Relaxed structures: Fm-3m MgO(100) on Ima2 Ba2In2O5(100)

4 cells of MgO(100) on 1 of Ba2In2O5(100), with [01-1] along [001]; the film is strained by +3.2% and +0.7% in the plane and −0.8% along its normal. The learned potential PET-MAD placed the film on the substrate, for up to three pairs of terminations. DFT then relaxed up to 6 Å on each side of the interface, with the rest of the substrate held and the rest of the film rigid, and the same atoms of each slab alone.

The strained slab of Fm-3m MgO(100) alone (36 Mg and 36 O atoms), relaxed in r2SCAN+rVV10:
72
Lattice="5.9602 0 0 0 6.109 0 0 0 30.24" pbc="T T F"
O 0.665 0.706 6.789
O 3.645 0.706 6.789
Mg 2.155 2.234 6.833
Mg 5.135 2.234 6.833
O 0.665 3.761 6.789
O 3.645 3.761 6.789
Mg 2.155 5.288 6.833
Mg 5.135 5.288 6.833
Mg 0.665 0.707 8.887
Mg 3.645 0.707 8.887
O 2.155 2.234 8.894
O 5.135 2.234 8.894
Mg 0.665 3.761 8.887
Mg 3.645 3.761 8.887
O 2.155 5.288 8.894
O 5.135 5.288 8.894
O 0.665 0.707 10.968
O 3.645 0.707 10.968
Mg 2.155 2.234 10.969
Mg 5.135 2.234 10.969
O 0.665 3.761 10.968
O 3.645 3.761 10.968
Mg 2.155 5.288 10.969
Mg 5.135 5.288 10.969
Mg 0.665 0.707 13.045
Mg 3.645 0.707 13.045
O 2.155 2.234 13.045
O 5.136 2.234 13.045
Mg 0.665 3.761 13.045
Mg 3.645 3.761 13.045
O 2.155 5.288 13.045
O 5.136 5.288 13.045
O 0.665 0.707 15.12
O 3.645 0.707 15.12
Mg 2.155 2.234 15.12
Mg 5.136 2.234 15.12
O 0.665 3.761 15.12
O 3.645 3.761 15.12
Mg 2.155 5.288 15.12
Mg 5.136 5.288 15.12
Mg 0.665 0.707 17.195
Mg 3.645 0.707 17.195
O 2.155 2.234 17.195
O 5.136 2.234 17.195
Mg 0.665 3.761 17.195
Mg 3.645 3.761 17.195
O 2.155 5.288 17.195
O 5.136 5.288 17.195
O 0.663 0.706 19.257
O 3.643 0.706 19.257
Mg 2.153 2.233 19.272
Mg 5.133 2.233 19.272
O 0.663 3.76 19.257
O 3.643 3.76 19.257
Mg 2.153 5.288 19.272
Mg 5.133 5.288 19.272
Mg 0.663 0.707 21.347
Mg 3.644 0.707 21.347
O 2.152 2.233 21.329
O 5.133 2.233 21.329
Mg 0.663 3.761 21.347
Mg 3.644 3.761 21.347
O 2.152 5.287 21.329
O 5.133 5.287 21.329
O 0.663 0.706 23.434
O 3.643 0.706 23.434
Mg 2.153 2.233 23.413
Mg 5.133 2.233 23.413
O 0.663 3.76 23.434
O 3.643 3.76 23.434
Mg 2.153 5.288 23.413
Mg 5.133 5.288 23.413
